Relaxed point defects in SiGa2S2 (R3m)

Each is one defect in a periodic cell, named by the atoms that it adds and removes. Nearby atoms may have rearranged, and its site needn't be the most stable one. Unless it was free, the lattice is the bulk crystal's, which may come from another functional.

One interstitial Si atom (Ga28S28Si15, charge +4), loosely relaxed in r2SCAN+rVV10:
71
Lattice="-7.2966 -6.319 0 1.8241 -9.4786 0 -3.6483 -2.1063 18.5789" pbc="T T T"
Si -5.491 -13.707 0.386
Si -5.478 -7.379 0.375
Si -1.826 -7.363 0.393
Si 0.002 -4.23 0.392
Si -3.726 -10.492 0.501
Si 0.074 -10.496 0.506
Si -3.656 -4.307 0.491
Ga -5.488 -13.696 2.819
Ga -5.477 -7.378 2.808
Ga -1.823 -7.372 2.824
Ga -0.009 -4.232 2.823
Ga -3.696 -10.5 2.903
Ga 0.045 -10.513 2.909
Ga -3.661 -4.27 2.895
S -1.83 -11.585 3.81
S -5.5 -11.6 3.858
S -7.264 -8.451 3.854
S -3.651 -8.381 3.86
S -0.004 -8.395 3.866
S -5.517 -5.282 3.853
S -1.813 -5.278 3.863
S -0.01 -10.558 7.018
S -7.307 -10.538 7.034
S -3.641 -10.539 7.029
S -5.476 -7.398 7.038
S -1.838 -7.384 7.036
S -3.644 -4.225 7.023
S -5.476 -13.709 7.053
Ga -7.312 -14.767 7.999
Ga -5.474 -11.579 8.001
Ga -5.461 -5.281 8.005
Ga -1.83 -11.599 8.061
Ga -7.307 -8.426 8.063
Ga -3.652 -8.436 8.076
Ga -1.826 -5.272 8.063
Ga -7.501 -14.865 10.438
Ga -5.483 -11.364 10.441
Ga -5.286 -5.381 10.444
Ga -1.853 -11.618 10.505
Ga -7.32 -8.405 10.504
Ga -3.657 -8.435 10.532
Ga -1.803 -5.264 10.504
S -5.482 -13.707 11.45
S -7.303 -10.521 11.592
S -3.655 -10.549 11.6
S -9.15 -7.392 11.585
S -5.483 -7.386 11.595
S -1.832 -7.374 11.59
S -3.638 -4.236 11.591
Si -5.464 -13.7 13.565
S -9.135 -9.481 14.588
S -1.894 -9.533 14.576
S -5.507 -9.396 14.559
S -3.552 -6.354 14.578
S -3.812 -12.76 14.692
S -7.106 -12.73 14.701
S -7.304 -6.13 14.699
Ga -9.154 -13.821 15.711
Ga -3.753 -10.416 15.698
Ga -7.268 -10.342 15.718
Ga -9.293 -7.429 15.716
Ga -5.346 -7.338 15.688
Ga -3.51 -4.338 15.723
Ga -5.462 -13.67 16.247
Si -9.102 -13.697 18.112
Si -7.287 -10.533 18.111
Si -3.672 -10.547 18.103
Si -9.125 -7.36 18.11
Si -5.478 -7.351 18.093
Si -3.66 -4.221 18.115
Si -5.473 -13.689 18.544

One interstitial Si atom (Ga28S28Si15, charge -2), relaxed in r2SCAN+rVV10:
71
Lattice="-7.2966 -6.319 0 1.8241 -9.4786 0 -3.6483 -2.1063 18.5789" pbc="T T T"
Si -5.467 -13.619 0.339
Si -3.697 -10.441 0.254
Si 0.039 -10.442 0.251
Si -5.482 -7.312 0.315
Si -1.814 -7.328 0.333
Si -0.002 -4.154 0.344
Si -3.648 -4.152 0.658
Ga 0.115 -10.361 2.602
Ga -3.733 -10.317 2.603
Ga -5.474 -13.577 2.727
Ga -1.799 -7.369 2.717
Ga -5.548 -7.328 2.692
Ga 0.04 -4.187 2.732
Ga -3.643 -4.12 3.237
S -1.818 -11.142 3.445
S -7.343 -8.395 3.737
S -3.71 -8.283 3.737
S 0.044 -8.345 3.746
S -5.397 -11.471 3.76
S -5.648 -5.311 3.766
S -1.653 -5.343 3.779
S -3.653 -3.445 5.504
S -5.546 -13.821 7.178
S -7.236 -10.717 7.169
S -3.627 -10.629 7.223
S -5.541 -7.588 7.191
S -1.8 -7.619 7.178
S -1.786 -1.167 7.232
Si -3.646 -4.412 7.354
Ga -5.43 -11.717 8.218
Ga -7.326 -8.624 8.224
Ga -3.671 -8.543 8.227
Ga -1.748 -5.485 8.164
Ga -5.563 -5.442 8.163
Ga -7.288 -14.895 8.264
Ga -1.801 -11.703 8.28
Ga -5.543 -5.402 10.594
Ga -1.762 -5.418 10.595
Ga -7.285 -14.841 10.693
Ga -5.458 -11.675 10.662
Ga -1.812 -11.584 10.686
Ga -7.298 -8.554 10.662
Ga -3.655 -8.521 10.666
S -3.648 -4.335 11.571
S -5.474 -13.768 11.726
S -7.287 -10.655 11.722
S -5.484 -7.489 11.706
S -1.829 -7.496 11.731
S -3.677 -10.607 11.761
S -9.063 -7.462 11.76
S -1.783 -9.455 14.644
S -3.677 -6.295 14.638
S -7.276 -12.603 14.691
S -3.676 -12.612 14.686
S -9.12 -9.402 14.654
S -5.463 -9.394 14.651
S -7.282 -6.268 14.667
Ga -9.139 -13.651 15.642
Ga -7.288 -10.459 15.647
Ga -3.639 -10.464 15.64
Ga -3.636 -4.177 15.641
Ga -9.083 -7.298 15.741
Ga -5.476 -13.676 15.774
Ga -5.493 -7.302 15.75
Si -9.152 -13.632 18.009
Si -7.29 -10.431 18.012
Si -3.628 -10.431 18.004
Si -3.627 -4.164 18.006
Si -9.055 -7.258 18.145
Si -5.478 -13.68 18.175
Si -5.535 -7.273 18.156

One interstitial Si atom (Ga28S28Si15, charge -4), loosely relaxed in r2SCAN+rVV10:
71
Lattice="-7.2966 -6.319 0 1.8241 -9.4786 0 -3.6483 -2.1063 18.5789" pbc="T T T"
Si 0.058 -10.582 0.322
Si -5.51 -7.502 0.338
Si -5.463 -13.699 0.409
Si -3.654 -10.549 0.361
Si -1.832 -7.398 0.389
Si -3.664 -4.274 0.385
Si -0.05 -4.157 0.373
Ga 0.199 -10.593 2.694
Ga -3.532 -10.521 2.747
Ga -5.407 -7.291 2.74
Ga -5.395 -13.763 2.797
Ga -1.795 -7.413 2.783
Ga -3.546 -4.26 2.769
Ga 0.116 -4.294 2.755
S -1.657 -11.583 3.732
S -7.201 -8.47 3.784
S -3.614 -8.469 3.788
S 0.049 -8.458 3.776
S -1.807 -5.326 3.81
S -5.194 -11.66 3.949
S -5.358 -5.025 4.087
Si -3.54 -12.595 5.431
S -5.187 -13.481 6.772
S -7.299 -10.525 7.143
S -0.001 -10.476 7.088
S -3.61 -10.435 7.143
S -5.518 -7.327 7.122
S -1.898 -7.348 7.069
S -3.589 -4.157 7.169
Ga -5.463 -11.579 8.122
Ga -7.359 -8.378 8.135
Ga -5.486 -5.202 8.11
Ga -7.225 -14.514 8.186
Ga -1.76 -11.448 8.19
Ga -3.659 -8.317 8.21
Ga -1.807 -5.334 8.206
Ga -5.623 -5.249 10.548
Ga -7.743 -14.957 10.564
Ga -5.524 -11.694 10.55
Ga -1.839 -11.559 10.604
Ga -7.381 -8.448 10.573
Ga -3.679 -8.35 10.637
Ga -1.85 -5.336 10.633
S -5.632 -13.763 11.573
S -7.29 -10.569 11.588
S -3.699 -10.534 11.571
S -5.595 -7.358 11.593
S -3.741 -4.237 11.56
S -9.142 -7.553 11.777
S -2.001 -7.291 11.86
S -3.772 -12.591 14.591
S -9.089 -9.49 14.627
S -5.452 -9.474 14.601
S -3.716 -6.346 14.639
S -7.341 -12.661 14.665
S -1.834 -9.488 14.683
S -7.317 -6.329 14.678
Ga -3.721 -4.168 15.57
Ga -9.18 -13.656 15.727
Ga -5.507 -13.695 15.713
Ga -7.274 -10.537 15.672
Ga -3.673 -10.512 15.709
Ga -9.141 -7.395 15.722
Ga -5.509 -7.393 15.71
Si -3.645 -4.243 17.913
Si -7.287 -10.546 18.048
Si -9.171 -13.677 18.115
Si -5.465 -13.726 18.105
Si -3.643 -10.543 18.106
Si -9.139 -7.447 18.112
Si -5.466 -7.389 18.085

One interstitial Si atom (Ga28S28Si15, charge +1, atomic moments summing to 0.4 μB), relaxed in r2SCAN+rVV10:
71
Lattice="-7.2966 -6.319 0 1.8241 -9.4786 0 -3.6483 -2.1063 18.5789" pbc="T T T"
Si -5.485 -13.703 0.398
Si -3.667 -10.542 0.383
Si -0.021 -10.548 0.431
Si -5.493 -7.398 0.428
Si -1.84 -7.383 0.427
Si -3.659 -4.237 0.394
Si -0.033 -4.221 0.422
Ga -5.492 -13.707 2.78
Ga -3.65 -10.506 2.758
Ga 0.04 -10.506 2.83
Ga -5.448 -7.441 2.83
Ga -1.824 -7.372 2.82
Ga -3.606 -4.264 2.772
Ga -0.044 -4.168 2.814
S -5.436 -11.595 3.856
S -1.865 -11.627 3.852
S -3.635 -8.459 3.875
S -7.315 -8.411 3.892
S 0.001 -8.406 3.872
S -1.827 -5.273 3.877
S -5.469 -5.236 3.873
Si -3.643 -12.638 5.43
S -5.429 -13.656 7.038
S -3.657 -10.555 7.022
S -7.291 -10.531 7.013
S 0.007 -10.541 7.017
S -1.804 -7.386 6.996
S -5.48 -7.344 7.014
S -3.679 -4.198 7.039
Ga -7.325 -14.759 8.062
Ga -1.802 -11.558 8.106
Ga -5.512 -11.541 8.125
Ga -7.294 -8.428 8.069
Ga -3.665 -8.358 8.067
Ga -5.459 -5.295 8.135
Ga -1.782 -5.312 8.08
Ga -7.267 -14.723 10.513
Ga -1.814 -11.569 10.539
Ga -7.278 -8.409 10.51
Ga -3.632 -8.386 10.516
Ga -1.789 -5.258 10.519
Ga -5.464 -11.554 10.557
Ga -5.453 -5.251 10.562
S -9.103 -7.358 11.542
S -5.462 -13.675 11.564
S -7.287 -10.508 11.572
S -3.628 -10.502 11.551
S -5.462 -7.364 11.567
S -1.795 -7.367 11.553
S -3.618 -4.206 11.555
S -7.307 -12.652 14.71
S -3.652 -12.652 14.7
S -9.133 -9.491 14.7
S -5.476 -9.498 14.691
S -1.836 -9.496 14.707
S -7.307 -6.33 14.7
S -3.658 -6.335 14.69
Ga -9.138 -13.7 15.729
Ga -5.476 -13.697 15.73
Ga -7.304 -10.531 15.726
Ga -3.661 -10.543 15.737
Ga -9.129 -7.382 15.731
Ga -5.48 -7.384 15.719
Ga -3.658 -4.227 15.732
Si -9.152 -13.689 18.128
Si -5.482 -13.7 18.127
Si -7.307 -10.526 18.122
Si -3.667 -10.542 18.137
Si -9.134 -7.394 18.13
Si -5.48 -7.386 18.112
Si -3.667 -4.218 18.132

One interstitial Si atom (Ga28S28Si15, charge +3, atomic moments summing to 0.6 μB), loosely relaxed in r2SCAN+rVV10:
71
Lattice="-7.2966 -6.319 0 1.8241 -9.4786 0 -3.6483 -2.1063 18.5789" pbc="T T T"
Si -5.5 -13.701 0.446
Si -5.494 -7.365 0.438
Si -3.725 -10.49 0.523
Si 0.051 -10.494 0.529
Si -1.829 -7.363 0.45
Si -3.668 -4.285 0.522
Si -0.014 -4.214 0.455
Ga -5.493 -13.694 2.865
Ga -3.691 -10.498 2.916
Ga 0.03 -10.509 2.923
Ga -5.488 -7.368 2.856
Ga -1.822 -7.368 2.863
Ga -3.664 -4.253 2.917
Ga -0.015 -4.218 2.868
S -5.497 -11.588 3.893
S -1.834 -11.576 3.851
S -7.282 -8.435 3.897
S -3.655 -8.381 3.889
S -0.01 -8.401 3.911
S -5.511 -5.268 3.897
S -1.823 -5.27 3.901
S -5.457 -13.719 7.012
S -7.294 -10.551 6.964
S 0.011 -10.57 6.959
S -3.611 -10.542 6.968
S -5.465 -7.425 6.972
S -1.832 -7.386 6.974
S -3.62 -4.232 6.956
Ga -7.312 -14.778 7.939
Ga -5.453 -11.571 7.937
Ga -5.427 -5.307 7.935
Ga -1.809 -11.61 8.006
Ga -7.294 -8.447 8.011
Ga -3.638 -8.442 8.027
Ga -1.808 -5.278 8.009
Ga -7.462 -14.869 10.366
Ga -5.459 -11.381 10.362
Ga -5.256 -5.397 10.359
Ga -1.826 -11.63 10.454
Ga -7.298 -8.419 10.459
Ga -3.631 -8.447 10.489
Ga -1.782 -5.278 10.454
S -5.43 -13.721 11.166
S -3.637 -10.567 11.541
S -7.277 -10.54 11.535
S -9.129 -7.398 11.53
S -5.46 -7.394 11.536
S -1.798 -7.387 11.536
S -3.616 -4.252 11.532
Si -5.531 -13.687 13.422
S -5.516 -9.426 14.646
S -9.15 -9.468 14.657
S -1.884 -9.501 14.651
S -3.61 -6.336 14.656
S -7.217 -12.675 14.849
S -3.802 -12.735 14.767
S -7.313 -6.184 14.798
Ga -3.729 -10.455 15.737
Ga -9.187 -13.768 15.781
Ga -7.304 -10.39 15.785
Ga -9.249 -7.401 15.76
Ga -5.399 -7.358 15.757
Ga -3.581 -4.28 15.76
Ga -5.498 -13.679 16.201
Si -3.674 -10.535 18.145
Si -9.131 -13.691 18.176
Si -7.304 -10.511 18.176
Si -9.14 -7.354 18.158
Si -5.484 -7.352 18.159
Si -3.666 -4.211 18.161
Si -5.483 -13.682 18.505

One interstitial Si atom (Ga28S28Si15, charge -1, atomic moments summing to 0.6 μB), relaxed in r2SCAN+rVV10:
71
Lattice="-7.2966 -6.319 0 1.8241 -9.4786 0 -3.6483 -2.1063 18.5789" pbc="T T T"
Si -5.458 -13.618 0.349
Si -3.656 -10.452 0.304
Si 0.048 -10.45 0.299
Si -5.459 -7.32 0.332
Si -1.802 -7.319 0.35
Si -3.627 -4.154 0.394
Si 0.019 -4.15 0.364
Ga -5.456 -13.584 2.738
Ga -3.663 -10.388 2.674
Ga 0.092 -10.392 2.664
Ga -5.471 -7.312 2.713
Ga -1.797 -7.305 2.741
Ga -3.613 -4.112 2.802
Ga 0.041 -4.133 2.759
S -1.778 -11.356 3.581
S -5.485 -5.213 3.72
S -5.42 -11.479 3.786
S -7.283 -8.335 3.777
S -3.647 -8.321 3.769
S 0.038 -8.328 3.772
S -1.772 -5.203 3.772
S -3.94 -3.649 5.795
S -7.251 -10.689 7.134
S -5.532 -13.8 7.176
S -3.672 -10.548 7.186
S -1.813 -7.555 7.157
S -5.547 -7.514 7.178
S -1.776 -1.139 7.166
Si -3.697 -4.492 7.633
Ga -7.301 -14.856 8.233
Ga -5.448 -11.691 8.203
Ga -1.821 -11.598 8.153
Ga -7.318 -8.598 8.202
Ga -3.688 -8.467 8.223
Ga -1.671 -5.478 8.231
Ga -5.693 -5.471 8.333
Ga -5.484 -11.685 10.646
Ga -1.824 -11.636 10.601
Ga -7.298 -8.559 10.641
Ga -1.736 -5.442 10.638
Ga -7.316 -14.837 10.669
Ga -3.674 -8.502 10.659
Ga -5.638 -5.443 10.718
S -3.669 -4.345 11.518
S -7.281 -10.641 11.728
S -3.661 -10.63 11.676
S -9.098 -7.485 11.685
S -1.85 -7.516 11.745
S -5.549 -13.751 11.773
S -5.506 -7.536 11.762
S -9.107 -9.428 14.646
S -5.448 -9.432 14.648
S -1.795 -9.448 14.649
S -3.642 -6.287 14.629
S -7.276 -12.598 14.674
S -3.636 -12.609 14.658
S -7.274 -6.281 14.673
Ga -5.455 -13.65 15.709
Ga -9.117 -13.647 15.66
Ga -7.277 -10.47 15.662
Ga -3.628 -10.483 15.659
Ga -9.1 -7.323 15.699
Ga -5.452 -7.327 15.695
Ga -3.626 -4.179 15.656
Si -9.119 -13.623 18.04
Si -7.272 -10.445 18.038
Si -3.621 -10.443 18.036
Si -3.617 -4.161 18.033
Si -5.452 -13.624 18.097
Si -9.097 -7.297 18.087
Si -5.454 -7.301 18.085

One interstitial Si atom (Ga28S28Si15, charge -3, atomic moments summing to 0.4 μB), loosely relaxed in r2SCAN+rVV10:
71
Lattice="-7.2966 -6.319 0 1.8241 -9.4786 0 -3.6483 -2.1063 18.5789" pbc="T T T"
Si 0.057 -10.578 0.34
Si -5.444 -13.723 0.387
Si -3.629 -10.559 0.365
Si -5.478 -7.482 0.383
Si -1.815 -7.406 0.397
Si -3.642 -4.273 0.388
Si -0.02 -4.211 0.391
Ga -3.504 -10.518 2.743
Ga 0.177 -10.546 2.713
Ga -5.403 -13.712 2.772
Ga -1.756 -7.383 2.789
Ga -5.326 -7.322 2.778
Ga -3.516 -4.232 2.765
Ga 0.098 -4.178 2.774
S -1.651 -11.576 3.761
S -3.558 -8.474 3.813
S -7.194 -8.402 3.811
S 0.08 -8.425 3.792
S -1.758 -5.287 3.817
S -5.266 -11.612 3.868
S -5.379 -5.05 3.992
Si -3.58 -12.595 5.432
S -5.225 -13.487 6.76
S -7.313 -10.511 7.119
S -0.016 -10.454 7.079
S -3.635 -10.436 7.125
S -1.906 -7.353 7.057
S -5.535 -7.321 7.105
S -3.636 -4.141 7.134
Ga -5.487 -11.577 8.114
Ga -7.375 -8.366 8.128
Ga -5.518 -5.203 8.104
Ga -7.244 -14.523 8.194
Ga -1.773 -11.433 8.179
Ga -3.675 -8.311 8.191
Ga -1.824 -5.318 8.158
Ga -5.539 -11.69 10.543
Ga -5.643 -5.246 10.543
Ga -7.721 -14.946 10.574
Ga -1.852 -11.552 10.595
Ga -7.394 -8.438 10.569
Ga -3.695 -8.362 10.623
Ga -1.883 -5.313 10.593
S -3.762 -4.232 11.544
S -5.645 -13.756 11.577
S -7.316 -10.568 11.563
S -3.715 -10.537 11.57
S -5.6 -7.355 11.585
S -9.158 -7.55 11.778
S -2.01 -7.279 11.816
S -3.721 -12.64 14.632
S -5.466 -9.505 14.626
S -7.331 -12.671 14.681
S -9.115 -9.525 14.653
S -1.836 -9.513 14.687
S -7.317 -6.353 14.68
S -3.694 -6.372 14.661
Ga -3.7 -4.23 15.642
Ga -9.163 -13.699 15.724
Ga -5.5 -13.72 15.712
Ga -7.29 -10.551 15.693
Ga -3.675 -10.547 15.705
Ga -9.139 -7.422 15.719
Ga -5.506 -7.411 15.712
Si -3.622 -4.258 18
Si -9.134 -13.698 18.116
Si -5.447 -13.733 18.102
Si -7.277 -10.552 18.072
Si -3.634 -10.551 18.099
Si -9.11 -7.454 18.113
Si -5.456 -7.403 18.092

One interstitial S atom (Ga28S29Si14, charge +2), loosely relaxed in r2SCAN+rVV10:
71
Lattice="-7.2966 -6.319 0 1.8241 -9.4786 0 -3.6483 -2.1063 18.5789" pbc="T T T"
Si -3.625 -10.498 0.436
Si -3.633 -4.151 0.436
Si -0.021 -4.156 0.447
Si -5.399 -13.616 0.477
Si -5.534 -7.356 0.457
Si -1.922 -7.27 0.46
S -0.1 -9.9 1.486
Ga -3.61 -10.434 2.842
Ga -3.607 -4.092 2.847
Ga -5.438 -13.594 2.886
Ga -5.524 -7.284 2.859
Ga -1.852 -7.286 2.875
Ga -0.031 -4.111 2.858
S -5.465 -11.451 3.848
S -3.665 -8.336 3.862
S -5.438 -5.177 3.865
S -1.834 -5.156 3.884
S -1.941 -11.553 4.061
S -7.191 -8.395 4.063
S 0.007 -8.089 4.126
Ga -0.003 -10.381 4.449
S 0.004 -10.464 6.937
S -5.44 -13.634 7.002
S -7.289 -10.497 6.995
S -3.65 -10.464 6.989
S -5.45 -7.314 6.996
S -1.834 -7.304 7.006
S -3.643 -4.174 7.003
Ga -7.287 -14.61 8.026
Ga -1.88 -11.558 8.026
Ga -5.457 -11.522 8.048
Ga -7.233 -8.399 8.019
Ga -3.639 -8.366 8.062
Ga -5.462 -5.218 8.065
Ga -1.819 -5.195 8.066
Ga -7.293 -14.694 10.473
Ga -5.458 -11.522 10.486
Ga -1.825 -11.529 10.479
Ga -7.303 -8.359 10.472
Ga -3.638 -8.382 10.492
Ga -5.474 -5.216 10.496
Ga -1.811 -5.207 10.498
S -5.48 -13.642 11.518
S -7.278 -10.467 11.512
S -3.635 -10.49 11.531
S -9.128 -7.322 11.499
S -5.472 -7.339 11.51
S -1.811 -7.33 11.512
S -3.647 -4.163 11.518
S -7.408 -12.702 14.582
S -9.061 -9.542 14.586
S -7.319 -6.534 14.557
S -3.664 -6.518 14.564
S -3.663 -12.785 14.683
S -5.402 -9.651 14.869
S -1.898 -9.657 14.888
Ga -5.61 -13.884 15.448
Ga -3.55 -4.398 15.478
Ga -9.156 -13.767 15.737
Ga -7.336 -10.63 15.728
Ga -9.095 -7.494 15.746
Ga -5.475 -7.439 15.705
Ga -3.662 -10.806 15.911
Si -5.733 -13.787 17.813
Si -3.456 -4.294 17.85
Si -9.129 -13.624 18.147
Si -7.345 -10.504 18.139
Si -5.471 -7.293 18.102
Si -3.694 -12.963 18.218
Si -9.09 -7.363 18.151
Si -3.661 -10.471 18.476

One interstitial S atom (Ga28S29Si14, charge -2), loosely relaxed in r2SCAN+rVV10:
71
Lattice="-7.2966 -6.319 0 1.8241 -9.4786 0 -3.6483 -2.1063 18.5789" pbc="T T T"
Si 0.003 -10.35 0.012
Si -3.647 -10.464 0.436
Si -5.484 -7.302 0.44
Si -5.516 -13.631 0.466
Si -1.771 -7.306 0.482
Si -3.668 -4.116 0.503
Si -0.025 -4.147 0.51
S -0.014 -9.634 2.002
Ga -1.82 -2.366 2.457
Ga -3.555 -10.564 2.845
Ga -5.535 -7.481 2.847
Ga -5.628 -13.772 2.908
Ga -1.712 -7.39 2.916
Ga -3.839 -4.278 2.903
Ga 0.094 -4.344 2.925
S -3.61 -8.428 3.811
S -1.927 -5.228 3.843
S -5.327 -11.627 3.885
S -5.628 -5.398 3.893
S -1.94 -11.726 3.999
S -7.141 -8.63 4.004
S -0.032 -7.888 4.346
S -5.45 -13.689 7.045
S -7.297 -10.545 7.018
S -3.653 -10.518 7.022
S -0.007 -10.531 7
S -5.478 -7.369 7.026
S -1.858 -7.371 7.042
S -3.653 -4.219 7.022
Ga -7.303 -14.733 8.025
Ga -1.829 -11.577 8.035
Ga -7.307 -8.422 8.033
Ga -5.468 -11.572 8.055
Ga -3.669 -8.417 8.076
Ga -5.464 -5.263 8.074
Ga -1.829 -5.257 8.055
Ga -7.304 -14.731 10.47
Ga -5.475 -11.567 10.494
Ga -1.828 -11.579 10.48
Ga -7.295 -8.413 10.479
Ga -3.663 -8.414 10.507
Ga -5.471 -5.254 10.506
Ga -1.831 -5.253 10.49
S -5.485 -13.684 11.53
S -7.303 -10.523 11.529
S -3.646 -10.531 11.541
S -9.123 -7.367 11.515
S -5.484 -7.363 11.547
S -1.826 -7.364 11.528
S -3.648 -4.203 11.546
S -5.534 -9.364 14.603
S -1.754 -9.373 14.573
S -3.639 -12.574 14.69
S -7.313 -12.532 14.675
S -9.096 -9.412 14.69
S -7.302 -6.271 14.681
S -3.652 -6.296 14.685
Ga -3.64 -10.351 15.546
Ga -5.51 -13.633 15.706
Ga -3.608 -4.178 15.719
Ga -9.099 -13.634 15.762
Ga -7.272 -10.441 15.78
Ga -9.143 -7.301 15.761
Ga -5.487 -7.299 15.784
Si -3.641 -10.292 17.89
Si -5.513 -13.638 18.078
Si -3.606 -4.185 18.097
Si -9.131 -13.622 18.161
Si -7.266 -10.434 18.19
Si -9.14 -7.268 18.164
Si -5.5 -7.29 18.201

One interstitial S atom (Ga28S29Si14, charge -1, atomic moments summing to 0.6 μB), loosely relaxed in r2SCAN+rVV10:
71
Lattice="-7.2966 -6.319 0 1.8241 -9.4786 0 -3.6483 -2.1063 18.5789" pbc="T T T"
Si -5.53 -13.642 0.443
Si -3.629 -10.472 0.409
Si -5.487 -7.324 0.414
Si -3.681 -4.148 0.445
Si -1.768 -7.322 0.458
Si -0.02 -4.161 0.459
S -0.053 -9.684 1.938
Ga -3.555 -10.519 2.811
Ga -5.508 -7.441 2.815
Ga -5.608 -13.734 2.882
Ga -1.696 -7.368 2.893
Ga -3.782 -4.258 2.851
Ga 0.07 -4.316 2.874
Ga -1.809 -2.153 2.908
S -5.346 -11.584 3.828
S -3.601 -8.399 3.796
S -5.582 -5.357 3.838
S -1.902 -5.206 3.838
S -2.006 -11.736 4.064
S -7.086 -8.618 4.058
S -0.011 -7.915 4.289
S -7.301 -10.548 7.046
S -3.658 -10.525 7.046
S -0.005 -10.539 7.034
S -5.457 -13.695 7.062
S -5.481 -7.371 7.051
S -1.852 -7.376 7.059
S -3.653 -4.218 7.053
Ga -7.304 -14.738 8.059
Ga -5.473 -11.581 8.081
Ga -1.833 -11.577 8.072
Ga -7.304 -8.428 8.072
Ga -3.666 -8.421 8.091
Ga -5.469 -5.263 8.095
Ga -1.832 -5.264 8.081
Ga -7.305 -14.732 10.5
Ga -5.481 -11.573 10.516
Ga -1.829 -11.584 10.511
Ga -7.303 -8.415 10.509
Ga -3.664 -8.414 10.521
Ga -5.476 -5.254 10.526
Ga -1.835 -5.256 10.512
S -7.307 -10.527 11.55
S -9.129 -7.367 11.541
S -1.831 -7.366 11.547
S -5.485 -13.686 11.554
S -3.651 -10.53 11.554
S -5.485 -7.365 11.561
S -3.653 -4.21 11.567
S -5.531 -9.371 14.599
S -1.756 -9.372 14.582
S -3.645 -12.583 14.672
S -7.318 -12.541 14.666
S -9.099 -9.417 14.68
S -7.305 -6.292 14.66
S -3.654 -6.298 14.664
Ga -3.641 -10.364 15.525
Ga -5.513 -13.651 15.655
Ga -9.11 -13.625 15.741
Ga -9.142 -7.308 15.736
Ga -3.615 -4.183 15.678
Ga -7.274 -10.448 15.757
Ga -5.484 -7.302 15.751
Si -3.645 -10.321 17.867
Si -5.525 -13.668 18.025
Si -9.122 -13.626 18.148
Si -9.16 -7.295 18.142
Si -3.601 -4.195 18.055
Si -7.263 -10.443 18.163
Si -5.497 -7.312 18.165
Si -3.655 -12.502 18.525

Ga in place of one S atom (Ga29S27Si14, charge +1), loosely relaxed in r2SCAN+rVV10:
70
Lattice="-7.2966 -6.319 0 1.8241 -9.4786 0 -3.6483 -2.1063 18.5789" pbc="T T T"
Si -3.644 -10.583 0.346
Si -0.041 -10.583 0.312
Si -0.023 -4.269 0.336
Si -3.599 -4.201 0.346
Si -5.48 -13.71 0.367
Si -5.475 -7.45 0.382
Si -1.832 -7.414 0.392
Ga -3.645 -10.57 2.75
Ga -0.03 -10.569 2.726
Ga -0.021 -4.263 2.74
Ga -5.461 -13.712 2.769
Ga -5.471 -7.418 2.783
Ga -1.828 -7.414 2.784
Ga -3.628 -4.217 2.753
S -5.479 -11.597 3.784
S -1.831 -11.601 3.809
S -7.324 -8.458 3.76
S -3.651 -8.467 3.81
S 0.015 -8.462 3.779
S -5.45 -5.286 3.772
S -1.834 -5.296 3.801
S -5.471 -13.617 7.112
S -7.283 -10.457 7.117
S 0.004 -10.458 7.1
S -5.47 -7.293 7.1
S -1.831 -7.299 7.134
S -3.643 -4.116 7.135
S -3.629 -10.454 7.162
Ga -7.293 -14.672 8.141
Ga -7.292 -8.337 8.134
Ga -5.469 -5.184 8.139
Ga -5.467 -11.512 8.162
Ga -1.791 -11.489 8.187
Ga -3.666 -8.329 8.173
Ga -1.817 -5.177 8.154
Ga -7.299 -14.647 10.581
Ga -5.469 -11.473 10.603
Ga -1.808 -11.494 10.641
Ga -7.295 -8.336 10.574
Ga -3.649 -8.327 10.626
Ga -5.477 -5.165 10.574
Ga -1.819 -5.175 10.589
S -5.477 -13.611 11.628
S -7.297 -10.436 11.633
S -1.82 -7.288 11.641
S -3.65 -4.143 11.638
S -3.639 -10.441 11.654
S -9.06 -7.258 11.691
S -5.518 -7.26 11.671
Ga -7.219 -6.308 14.328
S -3.636 -12.663 14.63
S -7.454 -12.564 14.581
S -5.419 -9.688 14.593
S -3.752 -6.415 14.639
S -9.177 -9.546 14.665
S -1.741 -9.546 14.661
Ga -5.614 -13.643 15.488
Ga -5.551 -7.647 15.628
Ga -9.159 -13.724 15.67
Ga -7.318 -10.561 15.694
Ga -3.632 -10.617 15.709
Ga -3.735 -4.334 15.692
Ga -9.304 -7.601 15.844
Si -5.503 -13.714 17.947
Si -5.488 -7.44 18.035
Si -9.126 -13.712 18.058
Si -7.286 -10.569 18.081
Si -3.646 -10.553 18.088
Si -3.662 -4.252 18.073
Si -9.086 -7.405 18.193
